Relaxed point defects in Bi2O2Se (I4/mmm)

Each is one defect in a periodic cell, named by the atoms that it adds and removes. Nearby atoms may have rearranged, and its site needn't be the most stable one. Unless it was free, the lattice is the bulk crystal's, which may come from another functional.

Ge in place of one Bi atom (Bi23GeO24Se12, charge +1), loosely relaxed in HSE06:
60
Lattice="7.7855 -7.7855 0 9.7318 1.9464 -6.1434 9.7318 1.9464 6.1434" pbc="T T T"
Se 13.64 -1.939 -6.102
Se 17.523 -5.833 -5.863
Bi 15.398 -3.758 -4.409
Bi 11.811 -0.156 -4.407
Ge 9.732 1.947 -3.38
O 15.672 -5.819 -3.2
O 17.538 -3.994 -3.166
O 11.59 1.957 -3.221
O 15.578 -1.982 -3.052
O 19.461 -1.969 -3.06
O 7.788 -1.921 -3.068
O 11.663 -1.925 -3.054
O 9.744 0.113 -3.143
O 11.671 -5.834 -3.005
O 9.728 -3.883 -2.97
O 13.632 -3.908 -3.027
O 21.392 -3.91 -3.037
O 5.855 0.014 -3.041
O 13.602 0 -3.028
O 17.513 -0.024 -2.979
O 15.57 1.947 -3.02
Bi 17.532 -2.042 -1.851
Bi 13.663 -5.866 -1.84
Bi 9.747 -5.828 -1.813
Bi 5.817 -1.97 -1.797
Bi 13.62 -1.959 -1.841
Bi 9.699 -1.87 -1.847
Bi 21.426 -1.938 -1.789
Bi 13.584 1.941 -1.844
Bi 17.504 1.916 -1.822
Se 11.718 -3.872 0.043
Se 23.309 -3.922 0.014
Se 19.464 -0.076 0.047
Se 3.997 0.03 0.01
Se 15.559 0.007 0.05
Se 7.786 -3.773 0.054
Se 15.564 -3.85 0.206
Se 19.499 -3.846 0.248
Se 7.771 -0.039 0.244
Se 11.728 -0.035 0.212
Bi 17.493 -5.838 1.697
Bi 9.887 -5.69 1.734
Bi 17.334 1.805 1.713
Bi 13.695 -5.821 1.825
Bi 17.481 -2.028 1.825
Bi 21.278 -2.031 1.8
Bi 5.949 -1.86 1.787
Bi 9.743 -1.866 1.817
Bi 13.599 -1.943 1.798
Bi 13.512 1.94 1.82
O 15.582 -5.845 3.138
O 13.623 -3.897 3.11
O 17.514 -3.897 3.112
O 15.56 -1.944 3.146
O 9.733 0.009 3.103
O 13.613 0.003 3.107
O 11.683 -1.959 3.154
O 11.66 1.95 3.153
Bi 15.556 -3.891 4.289
Bi 11.689 -0.017 4.298

Ge in place of one Bi atom (Bi23GeO24Se12, atomic moments summing to 0.7 μB), relaxed in HSE06:
60
Lattice="7.7855 -7.7855 0 9.7318 1.9464 -6.1434 9.7318 1.9464 6.1434" pbc="T T T"
Se 13.647 -1.929 -6.063
Bi 15.484 -3.828 -4.373
Bi 11.718 -0.073 -4.359
O 15.712 -5.827 -3.117
O 17.534 -3.998 -3.068
O 15.595 -1.983 -3.071
O 19.451 -1.984 -3.071
O 7.797 -1.905 -3.075
O 11.649 -1.911 -3.069
O 9.721 0.108 -3.065
O 11.533 1.946 -3.116
O 15.556 1.947 -3.053
O 11.691 -5.834 -3.045
O 9.711 -3.875 -3.016
O 13.656 -3.918 -3.047
O 21.376 -3.926 -3.04
O 5.873 0.028 -3.044
O 13.583 0.017 -3.048
O 17.53 -0.025 -3.022
Ge 17.512 -5.838 -2.437
Bi 9.674 -5.902 -1.812
Bi 13.586 -5.826 -1.821
Bi 5.809 -1.974 -1.844
Bi 9.724 -1.956 -1.83
Bi 13.616 -1.96 -1.846
Bi 17.503 -1.965 -1.836
Bi 21.431 -1.946 -1.839
Bi 13.664 1.891 -1.814
Bi 17.566 1.976 -1.818
Se 11.731 -3.864 -0.028
Se 23.356 -3.874 0.001
Se 7.801 -3.844 0.034
Se 3.939 0.015 0.007
Se 15.547 0.023 -0.047
Se 19.478 0.012 0.018
Se 15.594 -3.866 0.146
Se 19.519 -3.836 0.217
Se 7.777 -0.034 0.219
Se 11.712 0.008 0.154
Bi 9.698 1.936 1.605
Bi 9.753 -5.82 1.831
Bi 13.638 -5.838 1.813
Bi 17.489 -2.003 1.814
Bi 21.296 -2.021 1.781
Bi 5.922 -1.879 1.772
Bi 9.727 -1.913 1.812
Bi 13.598 -1.949 1.801
Bi 13.565 1.938 1.816
Bi 17.475 1.92 1.823
O 17.513 -3.89 3.05
O 9.738 0 3.046
O 15.56 -5.842 3.075
O 13.602 -3.903 3.075
O 11.678 -1.967 3.114
O 15.575 -1.938 3.111
O 13.641 0.009 3.074
O 11.687 1.944 3.091
Bi 15.601 -3.95 4.298
Bi 11.634 0.031 4.3
Se 17.528 -5.826 6.001

Ge in place of one Bi atom (Bi23GeO24Se12, charge -1), relaxed in HSE06:
60
Lattice="7.7855 -7.7855 0 9.7318 1.9464 -6.1434 9.7318 1.9464 6.1434" pbc="T T T"
Bi 15.562 -3.887 -4.35
Bi 11.668 0.005 -4.343
O 11.687 -5.833 -3.055
O 15.63 -5.834 -3.103
O 17.518 -3.956 -3.079
O 13.653 -3.913 -3.051
O 15.587 -1.979 -3.082
O 19.448 -1.979 -3.077
O 7.798 -1.911 -3.084
O 11.657 -1.917 -3.081
O 9.73 0.063 -3.074
O 11.619 1.949 -3.108
O 15.559 1.943 -3.063
O 9.727 -3.881 -3.022
O 21.388 -3.918 -3.047
O 5.86 0.023 -3.05
O 13.59 0.011 -3.048
O 17.517 -0.018 -3.027
Ge 9.733 1.945 -2.109
Bi 13.657 -5.835 -1.852
Bi 13.628 -1.957 -1.872
Bi 17.515 -1.993 -1.856
Bi 9.736 -1.914 -1.862
Bi 13.601 1.923 -1.855
Bi 9.697 -5.881 -1.841
Bi 5.81 -1.979 -1.834
Bi 21.443 -1.933 -1.827
Bi 17.557 1.969 -1.842
Se 7.776 -3.874 0.021
Se 11.715 -3.86 0.013
Se 23.362 -3.882 0.002
Se 3.901 -0.004 0.014
Se 15.539 -0.019 0.012
Se 19.472 0 0.019
Se 15.551 -3.849 0.159
Se 19.516 -3.827 0.187
Se 7.754 -0.054 0.192
Se 11.708 -0.039 0.158
Bi 17.5 -5.839 1.636
Bi 13.605 -1.945 1.747
Bi 9.722 -5.844 1.815
Bi 13.631 -5.829 1.805
Bi 17.493 -1.964 1.808
Bi 21.318 -2.008 1.792
Bi 5.907 -1.878 1.782
Bi 9.736 -1.931 1.806
Bi 13.591 1.947 1.807
Bi 17.508 1.958 1.815
O 17.519 -3.895 3.038
O 9.729 0.003 3.033
O 15.568 -5.844 3.068
O 13.612 -3.909 3.069
O 11.66 -1.961 3.109
O 15.589 -1.941 3.109
O 13.632 0.02 3.064
O 11.678 1.947 3.075
Bi 15.578 -3.915 4.301
Bi 11.673 -0.002 4.297
Se 17.527 -5.831 6.099
Se 13.627 -1.935 6.094

Hf in place of one Bi atom (Bi23HfO24Se12, charge +1), loosely relaxed in r2SCAN:
60
Lattice="7.7855 -7.7855 0 9.7318 1.9464 -6.1434 9.7318 1.9464 6.1434" pbc="T T T"
Se 13.63 -1.954 -6.074
Bi 15.533 -3.869 -4.349
Bi 11.684 -0.011 -4.338
O 9.73 -3.895 -3.053
O 13.619 -3.906 -3.061
O 21.397 -3.902 -3.056
O 15.558 -1.957 -3.083
O 7.797 -1.936 -3.083
O 11.678 -1.935 -3.091
O 5.846 0.006 -3.053
O 13.621 0.001 -3.056
O 17.514 -0.006 -3.053
O 15.676 -5.832 -3.031
O 17.514 -3.992 -3.006
O 9.73 0.098 -3.013
O 11.564 1.939 -3.021
Hf 9.714 1.938 -2.031
Bi 9.742 -5.841 -1.826
Bi 13.658 -5.828 -1.767
Bi 13.618 -1.956 -1.802
Bi 17.499 -1.993 -1.77
Bi 21.409 -1.959 -1.817
Bi 5.84 -1.95 -1.817
Bi 9.749 -1.91 -1.769
Bi 13.588 1.926 -1.763
Bi 17.508 1.939 -1.831
Se 15.67 -3.993 -0.169
Se 7.936 0.145 -0.191
Se 11.602 0.109 -0.165
Se 19.363 -3.986 -0.142
Se 11.694 -3.878 -0.014
Se 23.34 -3.892 0.02
Se 3.929 0.005 0.034
Se 15.57 -0.01 -0.012
Se 19.454 -0.01 0.028
Se 7.812 -3.863 0.051
Bi 17.516 -5.836 1.748
Bi 13.589 -5.863 1.841
Bi 9.712 -5.835 1.819
Bi 5.806 -1.969 1.835
Bi 9.695 -1.972 1.844
Bi 17.543 -1.922 1.846
Bi 21.415 -1.929 1.826
Bi 17.506 1.937 1.807
Bi 13.639 1.97 1.845
Bi 13.618 -1.944 1.865
O 17.521 -3.884 3.049
O 9.729 -0.004 3.047
O 15.558 -5.838 3.076
O 9.723 -3.902 3.058
O 13.623 -3.886 3.055
O 21.398 -3.892 3.053
O 11.674 -1.947 3.089
O 15.571 -1.949 3.09
O 5.846 0 3.05
O 13.627 -0.008 3.068
O 11.69 1.939 3.085
Bi 15.606 -3.935 4.319
Bi 11.638 0.023 4.326
Se 17.515 -5.834 6.125

Hf in place of one Bi atom (Bi23HfO24Se12, charge -1), loosely relaxed in r2SCAN:
60
Lattice="7.7855 -7.7855 0 9.7318 1.9464 -6.1434 9.7318 1.9464 6.1434" pbc="T T T"
Se 13.621 -1.947 -5.969
Bi 15.486 -3.808 -4.36
Bi 11.769 -0.093 -4.367
O 15.612 -5.846 -3.058
O 11.652 1.956 -3.081
O 11.697 -5.833 -3.034
O 9.739 -3.881 -3.001
O 13.641 -3.904 -3.007
O 17.528 -3.923 -3.046
O 21.419 -3.872 -3.006
O 7.773 -1.952 -3.042
O 15.568 -1.956 -3.037
O 11.683 -1.944 -3.035
O 19.477 -1.932 -3.04
O 5.835 -0.014 -3.009
O 9.725 0.029 -3.048
O 13.617 -0.004 -3.003
O 17.506 -0.021 -3.01
O 15.556 1.935 -3.041
Hf 9.744 1.944 -2.354
Bi 9.659 -5.917 -1.812
Bi 13.612 -5.832 -1.788
Bi 5.818 -1.983 -1.801
Bi 9.755 -1.963 -1.789
Bi 13.627 -1.953 -1.788
Bi 17.51 -1.932 -1.797
Bi 21.445 -1.908 -1.798
Bi 13.652 1.926 -1.793
Bi 17.588 2.014 -1.807
Se 11.674 -3.895 0.018
Se 11.769 -0.078 0.019
Se 15.564 0.017 0.021
Se 7.776 -3.864 0.116
Se 23.335 -3.881 0.109
Se 15.469 -3.802 0.052
Se 19.551 -3.803 0.09
Se 7.698 -0.086 0.062
Se 3.907 -0.003 0.133
Se 19.486 -0.013 0.114
Bi 17.501 -5.831 0.62
Bi 9.825 -5.76 1.793
Bi 21.372 -1.989 1.834
Bi 5.871 -1.912 1.829
Bi 13.627 -1.937 1.849
Bi 17.438 1.859 1.798
Bi 13.661 -5.83 1.899
Bi 17.524 -1.997 1.891
Bi 9.726 -1.899 1.897
Bi 13.583 1.952 1.897
O 13.615 -3.863 3.099
O 11.696 -1.949 3.117
O 15.561 -1.937 3.121
O 13.635 -0.015 3.098
O 15.437 -5.839 3.21
O 17.518 -3.797 3.164
O 9.726 -0.1 3.169
O 11.792 1.945 3.185
Bi 15.651 -3.966 4.314
Bi 11.598 0.075 4.308
Se 9.739 1.946 6.126

Hf in place of one Bi atom (Bi23HfO24Se12, charge +1), relaxed in HSE06:
60
Lattice="7.7855 -7.7855 0 9.7318 1.9464 -6.1434 9.7318 1.9464 6.1434" pbc="T T T"
Se 13.632 -1.952 -6.054
Bi 15.526 -3.865 -4.341
Bi 11.685 -0.015 -4.331
O 9.728 -3.895 -3.052
O 13.618 -3.906 -3.059
O 21.395 -3.9 -3.056
O 15.558 -1.957 -3.082
O 7.795 -1.934 -3.083
O 11.677 -1.934 -3.092
O 5.846 0.003 -3.054
O 13.62 0 -3.053
O 17.515 -0.005 -3.054
O 15.674 -5.833 -3.036
O 17.516 -3.99 -3.009
O 9.729 0.096 -3.017
O 11.564 1.94 -3.025
Hf 9.713 1.937 -2.055
Bi 9.744 -5.841 -1.831
Bi 13.666 -5.832 -1.77
Bi 13.617 -1.959 -1.804
Bi 17.497 -1.999 -1.771
Bi 21.41 -1.965 -1.82
Bi 5.84 -1.949 -1.823
Bi 9.752 -1.908 -1.77
Bi 13.582 1.922 -1.766
Bi 17.509 1.935 -1.835
Se 15.693 -4.01 -0.185
Se 19.342 -4 -0.151
Se 11.585 0.128 -0.181
Se 7.968 0.167 -0.205
Se 11.696 -3.879 -0.022
Se 23.347 -3.89 0.021
Se 3.922 0.006 0.036
Se 15.571 0.003 -0.021
Se 19.467 -0.008 0.037
Se 7.808 -3.865 0.059
Bi 9.708 -5.835 1.825
Bi 17.515 -5.835 1.752
Bi 5.798 -1.971 1.844
Bi 21.415 -1.927 1.834
Bi 17.503 1.938 1.811
Bi 13.581 -5.867 1.851
Bi 9.691 -1.977 1.854
Bi 13.616 -1.943 1.88
Bi 17.543 -1.915 1.856
Bi 13.64 1.975 1.855
O 17.52 -3.883 3.049
O 9.73 -0.004 3.046
O 15.559 -5.839 3.076
O 9.724 -3.903 3.059
O 13.621 -3.886 3.058
O 21.397 -3.892 3.053
O 11.674 -1.95 3.095
O 15.57 -1.949 3.095
O 5.847 0 3.051
O 13.628 -0.007 3.07
O 11.691 1.939 3.087
Bi 15.611 -3.943 4.312
Bi 11.634 0.025 4.317
Se 17.518 -5.833 6.119

Hf in place of one Bi atom (Bi23HfO24Se12, atomic moments summing to 0.7 μB), loosely relaxed in HSE06:
60
Lattice="7.7855 -7.7855 0 9.7318 1.9464 -6.1434 9.7318 1.9464 6.1434" pbc="T T T"
Se 13.635 -1.951 -6.076
Bi 15.527 -3.856 -4.362
Bi 11.687 -0.01 -4.342
O 15.667 -5.833 -3.059
O 9.725 -3.891 -3.061
O 13.615 -3.899 -3.082
O 21.395 -3.905 -3.064
O 15.565 -1.953 -3.1
O 7.804 -1.934 -3.085
O 11.676 -1.938 -3.105
O 5.851 0.01 -3.061
O 13.623 0.003 -3.076
O 17.516 -3.989 -3.04
O 9.726 0.099 -3.039
O 11.573 1.941 -3.043
Hf 17.493 -5.841 -2.08
Bi 9.745 -5.84 -1.835
Bi 13.668 -5.824 -1.773
Bi 13.613 -1.952 -1.814
Bi 17.502 -1.994 -1.766
Bi 21.409 -1.967 -1.816
Bi 5.844 -1.947 -1.818
Bi 9.749 -1.907 -1.762
Bi 13.582 1.92 -1.764
Bi 17.515 1.938 -1.845
Se 15.7 -4.011 -0.203
Se 19.323 -4.046 -0.169
Se 11.619 0.101 -0.181
Se 8.005 0.188 -0.216
Se 7.819 -3.858 0.032
Se 11.715 -3.875 -0.027
Se 23.339 -3.906 0.009
Se 3.924 0.019 0.031
Se 15.57 -0.004 -0.015
Se 19.454 -0.033 0.015
Bi 13.576 -5.868 1.85
Bi 9.714 -5.84 1.809
Bi 17.516 -5.833 1.759
Bi 5.806 -1.968 1.833
Bi 21.413 -1.926 1.829
Bi 17.502 1.941 1.797
Bi 9.699 -1.987 1.852
Bi 13.612 -1.944 1.876
Bi 17.544 -1.906 1.854
Bi 13.65 1.973 1.855
O 21.398 -3.896 3.049
O 5.858 0.005 3.045
O 9.734 -0.005 3.043
O 15.569 -5.838 3.07
O 9.725 -3.906 3.054
O 13.623 -3.887 3.064
O 17.527 -3.886 3.051
O 11.677 -1.959 3.099
O 7.793 -1.949 3.075
O 15.576 -1.942 3.1
O 13.63 -0.011 3.077
O 11.69 1.942 3.088
Bi 15.617 -3.94 4.314
Bi 11.636 0.032 4.324
Se 9.745 1.942 6.105

Hf in place of one Bi atom (Bi23HfO24Se12, charge -1), relaxed in HSE06:
60
Lattice="7.7855 -7.7855 0 9.7318 1.9464 -6.1434 9.7318 1.9464 6.1434" pbc="T T T"
Se 13.622 -1.945 -5.95
Bi 15.467 -3.789 -4.37
Bi 11.779 -0.105 -4.374
O 15.604 -5.847 -3.073
O 17.527 -3.915 -3.06
O 9.723 0.027 -3.058
O 11.654 1.959 -3.093
O 11.7 -5.833 -3.032
O 9.737 -3.875 -3
O 13.641 -3.899 -3.003
O 21.421 -3.869 -3.011
O 7.77 -1.953 -3.048
O 15.563 -1.954 -3.033
O 11.684 -1.941 -3.031
O 19.481 -1.932 -3.042
O 5.835 -0.017 -3.013
O 13.614 -0.005 -3.002
O 17.508 -0.025 -3.009
O 15.55 1.935 -3.039
Hf 9.741 1.948 -2.398
Bi 9.658 -5.92 -1.806
Bi 13.618 -5.827 -1.802
Bi 5.823 -1.984 -1.807
Bi 9.758 -1.958 -1.8
Bi 13.627 -1.953 -1.782
Bi 17.506 -1.939 -1.813
Bi 21.446 -1.912 -1.802
Bi 13.65 1.92 -1.802
Bi 17.591 2.016 -1.8
Se 11.666 -3.905 0.024
Se 11.764 -0.068 0.035
Se 15.577 0.025 0.023
Se 7.776 -3.866 0.124
Se 23.334 -3.879 0.119
Se 15.479 -3.809 0.059
Se 19.552 -3.799 0.106
Se 7.695 -0.086 0.074
Se 3.915 0 0.145
Se 19.49 -0.019 0.12
Bi 17.505 -5.839 0.566
Bi 9.833 -5.748 1.788
Bi 21.358 -1.997 1.829
Bi 5.877 -1.9 1.825
Bi 17.421 1.853 1.794
Bi 13.663 -5.828 1.902
Bi 17.523 -2.005 1.894
Bi 9.725 -1.892 1.898
Bi 13.627 -1.937 1.855
Bi 13.576 1.949 1.897
O 13.613 -3.863 3.101
O 11.697 -1.951 3.124
O 15.56 -1.936 3.124
O 13.639 -0.017 3.106
O 15.425 -5.842 3.228
O 17.52 -3.785 3.182
O 9.727 -0.116 3.194
O 11.807 1.943 3.208
Bi 15.661 -3.975 4.322
Bi 11.597 0.073 4.319
Se 17.523 -5.835 6.103

F in place of one O atom (Bi24FO23Se12, charge -1), loosely relaxed in r2SCAN:
60
Lattice="7.7855 -7.7855 0 9.7318 1.9464 -6.1434 9.7318 1.9464 6.1434" pbc="T T T"
Bi 15.976 -3.986 -4.432
Bi 11.727 -0.012 -4.32
O 11.76 -5.85 -3.092
O 15.721 -5.873 -3.084
O 9.798 -3.932 -3.068
O 13.682 -3.91 -3.07
O 21.374 -3.884 -3.079
O 11.732 -1.957 -3.118
O 19.329 -1.95 -3.086
O 15.69 -1.931 -3.079
O 9.776 -0.099 -3.055
O 5.906 0.005 -3.087
O 13.644 0.01 -3.097
O 11.576 1.951 -3.072
F 17.475 -3.895 -2.141
Bi 13.721 -5.812 -1.877
Bi 13.682 -2.042 -1.867
Bi 21.311 -1.994 -1.882
Bi 13.6 2.032 -1.866
Bi 9.821 -5.87 -1.778
Bi 9.788 -2.061 -1.826
Bi 5.777 -1.891 -1.802
Bi 17.48 2.056 -1.836
Bi 17.491 -1.663 -1.669
Bi 9.77 1.643 -1.66
Se 7.819 -3.887 -0.081
Se 23.318 -3.903 -0.092
Se 11.747 -3.818 -0.074
Se 3.963 -0.043 -0.122
Se 7.814 -0.025 0.001
Se 11.691 -0.001 0.034
Se 15.581 0.033 0.027
Se 19.481 0.036 -0.009
Se 19.581 -3.895 0.173
Se 15.479 -3.849 0.183
Bi 9.366 -5.828 1.706
Bi 13.546 -5.798 1.777
Bi 5.818 -1.962 1.826
Bi 13.664 -1.993 1.763
Bi 21.503 -1.995 1.779
Bi 9.738 -1.89 1.825
Bi 17.548 1.853 1.819
Bi 13.6 1.97 1.776
Bi 17.529 -5.781 1.855
Bi 17.522 -2.007 1.86
O 5.82 0.016 3.033
O 9.711 0.042 3.043
O 13.628 0.003 3.044
O 17.557 -0.038 3.049
O 15.53 -5.798 3.065
O 13.553 -3.887 3.052
O 17.523 -3.892 3.13
O 15.558 -1.957 3.086
O 11.636 -1.949 3.073
O 7.781 -1.849 3.089
O 11.704 1.965 3.082
Bi 11.737 -0.052 4.325
Bi 15.491 -3.859 4.361
Se 13.588 -1.877 6.052
Se 9.734 1.943 6.052

F in place of one O atom (Bi48FO47Se24, charge +1), relaxed in r2SCAN:
120
Lattice="11.6782 7.7855 0 11.6782 -7.7855 0 0 7.7855 -12.2868" pbc="T T T"
Se 7.775 7.782 -12.279
Se 15.58 7.781 -12.277
Se 7.774 11.675 -12.279
Se 15.582 11.675 -12.279
Se 7.819 3.856 -12.233
Se 15.537 3.855 -12.233
Se 3.861 7.814 -12.233
Se 19.496 7.815 -12.234
Bi 9.578 1.946 -10.545
Bi 13.779 1.947 -10.546
Bi 5.839 5.837 -10.467
Bi 9.724 5.821 -10.474
Bi 13.633 5.822 -10.475
Bi 17.517 5.838 -10.467
Bi 1.955 5.855 -10.476
Bi 21.402 5.855 -10.475
Bi 5.883 9.729 -10.472
Bi 9.725 9.73 -10.481
Bi 13.631 9.73 -10.481
Bi 17.474 9.729 -10.472
O 9.745 0.013 -9.215
O 13.611 0.013 -9.215
O 7.763 1.944 -9.225
F 11.678 1.943 -9.21
O 15.593 1.944 -9.225
O 5.828 3.894 -9.211
O 9.744 3.874 -9.216
O 13.612 3.875 -9.215
O 17.529 3.895 -9.212
O 3.89 5.845 -9.213
O 7.789 5.83 -9.212
O 11.678 5.85 -9.205
O 15.568 5.83 -9.212
O 19.467 5.845 -9.213
O 5.85 7.779 -9.21
O 9.728 7.785 -9.224
O 13.627 7.786 -9.225
O 17.506 7.779 -9.21
O 7.793 9.73 -9.202
O 11.678 9.73 -9.233
O 15.564 9.729 -9.202
O 9.729 11.675 -9.225
O 13.627 11.675 -9.226
O 11.679 13.609 -9.207
Bi 7.797 -0.008 -7.956
Bi 15.56 -0.008 -7.955
Bi 3.89 3.897 -7.956
Bi 7.796 3.896 -7.955
Bi 15.563 3.896 -7.955
Bi 19.467 3.898 -7.956
Bi 7.788 7.778 -7.955
Bi 11.678 7.818 -7.963
Bi 15.568 7.778 -7.955
Bi 11.678 11.643 -7.964
Bi 11.68 -0.151 -7.887
Bi 11.682 4.038 -7.888
Se 9.756 -1.909 -6.201
Se 13.599 -1.909 -6.202
Se 5.838 5.836 -6.15
Se 9.755 5.797 -6.2
Se 13.598 5.797 -6.2
Se 17.517 5.836 -6.151
Se 9.742 9.728 -6.155
Se 13.613 9.73 -6.155
Se 5.827 1.945 -6.105
Se 9.711 1.942 -6.091
Se 13.643 1.942 -6.094
Se 17.529 1.946 -6.106
Bi 11.678 -3.894 -4.348
Bi 7.798 0.016 -4.331
Bi 11.678 0.025 -4.31
Bi 15.56 0.015 -4.331
Bi 3.916 3.879 -4.326
Bi 7.798 3.872 -4.331
Bi 11.678 3.863 -4.31
Bi 15.56 3.872 -4.331
Bi 19.442 3.879 -4.326
Bi 7.765 7.794 -4.325
Bi 11.679 7.782 -4.347
Bi 15.593 7.795 -4.325
O 9.735 -3.892 -3.09
O 13.621 -3.892 -3.09
O 7.779 -1.956 -3.073
O 15.577 -1.956 -3.073
O 11.678 -1.945 -3.08
O 5.832 0 -3.06
O 9.729 0.002 -3.062
O 13.627 0.002 -3.062
O 17.524 0 -3.06
O 3.899 1.944 -3.076
O 7.773 1.943 -3.06
O 15.582 1.943 -3.061
O 19.457 1.944 -3.076
O 5.832 3.887 -3.059
O 9.73 3.886 -3.062
O 13.627 3.886 -3.062
O 17.524 3.887 -3.059
O 7.779 5.844 -3.073
O 11.678 5.833 -3.08
O 15.577 5.844 -3.074
O 9.735 7.78 -3.09
O 13.622 7.78 -3.09
O 11.678 9.73 -3.105
O 11.678 1.943 -3.046
Bi 9.748 -1.953 -1.816
Bi 13.608 -1.953 -1.816
Bi 5.838 -1.949 -1.84
Bi 17.519 -1.948 -1.84
Bi 1.922 1.944 -1.837
Bi 5.847 1.943 -1.804
Bi 9.731 1.944 -1.786
Bi 13.625 1.944 -1.786
Bi 17.51 1.943 -1.804
Bi 21.434 1.945 -1.837
Bi 9.749 5.841 -1.815
Bi 13.608 5.841 -1.815
Se 11.677 -3.888 -0.048
Se 11.679 -0.004 -0.013
Se 11.677 3.891 -0.022
Se 11.678 7.775 -0.049

F in place of one O atom (Bi24FO23Se12, charge +1), relaxed in HSE06:
60
Lattice="7.7855 -7.7855 0 9.7318 1.9464 -6.1434 9.7318 1.9464 6.1434" pbc="T T T"
Se 13.65 -1.995 -6.045
Bi 15.389 -3.874 -4.41
Bi 11.69 0.031 -4.319
O 15.572 -5.831 -3.097
O 9.718 -3.902 -3.059
O 13.606 -3.904 -3.065
F 17.516 -3.895 -3.054
O 11.666 -1.953 -3.095
O 15.556 -1.941 -3.095
O 5.843 0 -3.061
O 9.725 -0.018 -3.06
O 13.626 -0.006 -3.061
O 17.523 0.008 -3.058
O 11.695 1.939 -3.098
Bi 5.872 -1.963 -1.851
Bi 13.675 -5.861 -1.826
Bi 9.719 -5.846 -1.821
Bi 9.719 -1.985 -1.823
Bi 13.653 -1.941 -1.837
Bi 21.375 -1.933 -1.829
Bi 13.614 1.932 -1.839
Bi 17.533 1.981 -1.823
Bi 17.525 -1.778 -1.736
Bi 9.748 1.765 -1.737
Se 7.786 -3.854 -0.054
Se 19.431 -0.072 -0.101
Se 11.635 0.043 -0.093
Se 15.604 -0.045 -0.103
Se 7.828 0.073 -0.102
Se 11.617 -3.937 0.089
Se 15.529 -3.886 0.055
Se 19.495 -3.912 0.061
Se 23.425 -3.875 0.069
Se 3.854 0.043 0.086
Bi 9.9 -5.83 1.734
Bi 13.657 -5.82 1.817
Bi 17.513 -5.81 1.805
Bi 5.825 -1.969 1.823
Bi 9.741 -1.984 1.814
Bi 13.641 -1.972 1.836
Bi 17.509 -1.958 1.81
Bi 21.364 -1.949 1.818
Bi 13.597 1.991 1.828
Bi 17.496 2.005 1.817
O 9.733 -3.896 3.047
O 17.515 -3.888 3.05
O 5.85 0.007 3.045
O 9.743 0.007 3.032
O 13.625 0.006 3.045
O 17.506 -0.001 3.038
O 11.696 -5.831 3.077
O 15.581 -5.83 3.088
O 13.633 -3.877 3.065
O 21.403 -3.902 3.067
O 11.673 -1.952 3.081
O 15.564 -1.944 3.082
O 11.68 1.944 3.081
Bi 15.597 -3.896 4.323
Bi 11.648 0.018 4.289
Se 9.748 1.894 6.065

F in place of one O atom (Bi24FO23Se12, atomic moments summing to 0.7 μB), relaxed in HSE06:
60
Lattice="7.7855 -7.7855 0 9.7318 1.9464 -6.1434 9.7318 1.9464 6.1434" pbc="T T T"
Se 13.659 -1.983 -6.048
Bi 15.407 -3.882 -4.418
Bi 11.69 0.017 -4.329
O 15.569 -5.838 -3.098
O 13.605 -3.907 -3.08
F 17.517 -3.899 -3.074
O 11.664 -1.962 -3.097
O 15.56 -1.953 -3.096
O 5.842 -0.003 -3.067
O 9.725 -0.022 -3.061
O 13.626 -0.009 -3.07
O 17.521 0.005 -3.059
O 11.69 1.937 -3.098
Bi 9.72 -5.851 -1.819
Bi 13.673 -5.859 -1.833
Bi 5.87 -1.962 -1.847
Bi 9.719 -1.989 -1.821
Bi 13.652 -1.946 -1.837
Bi 21.375 -1.945 -1.832
Bi 13.619 1.927 -1.836
Bi 17.534 1.975 -1.823
Bi 17.516 -1.786 -1.726
Bi 9.762 1.759 -1.723
Se 7.774 -3.862 -0.057
Se 19.438 -0.063 -0.108
Se 15.594 -0.049 -0.113
Se 7.82 0.061 -0.113
Se 11.643 0.055 -0.105
Se 15.534 -3.887 0.047
Se 11.631 -3.929 0.071
Se 19.485 -3.923 0.052
Se 23.416 -3.885 0.052
Se 3.849 0.037 0.086
Bi 9.885 -5.853 1.726
Bi 13.652 -5.826 1.814
Bi 17.513 -5.816 1.809
Bi 5.822 -1.976 1.817
Bi 9.735 -1.998 1.819
Bi 13.642 -1.983 1.826
Bi 17.506 -1.967 1.804
Bi 21.369 -1.955 1.811
Bi 13.601 1.985 1.824
Bi 17.504 2 1.825
O 9.739 -3.899 3.048
O 5.855 0.005 3.046
O 9.739 -0.004 3.038
O 13.626 -0.001 3.048
O 17.51 -0.004 3.038
O 11.696 -5.836 3.065
O 15.581 -5.834 3.087
O 13.627 -3.888 3.065
O 17.515 -3.895 3.054
O 21.407 -3.904 3.063
O 11.677 -1.955 3.077
O 19.451 -1.959 3.078
O 15.564 -1.948 3.08
O 11.677 1.943 3.076
Bi 15.594 -3.899 4.328
Bi 11.655 0.005 4.293
Se 9.748 1.912 6.078
